Relaxed surfaces of Sc2TlC (R-3m)

Miller indices refer to the conventional cell with roughly a = 3.4 Å, c = 22.9 Å. A slab's termination, or an adsorbate's site, needn't be the most stable one. Unless it was free, the lattice is the bulk crystal's, which may come from another functional.

A (0001) slab with Tl beyond the crystal's formula (C2Sc4Tl3), relaxed in r2SCAN:
9
Lattice="3.3659 0 0 -1.683 2.915 0 0 0 30.0887" pbc="T T F"
Tl 0 0 7.438
Sc 0 1.943 10.092
C 1.683 0.972 11.259
Sc 0 0 12.516
Tl 0 1.943 15.044
Sc 1.683 0.972 17.573
C 0 0 18.83
Sc 0 1.943 19.997
Tl 1.683 0.972 22.651

A (0001) slab with CSc2 beyond the crystal's formula (C2Sc4Tl), relaxed in r2SCAN:
7
Lattice="3.3659 0 0 -1.683 2.915 0 0 0 24.931" pbc="T T F"
Sc 0 0 7.602
C 0 1.943 8.657
Sc 1.683 0.972 9.985
Tl 0 0 12.466
Sc 0 1.943 14.946
C 1.683 0.972 16.274
Sc 0 0 17.329
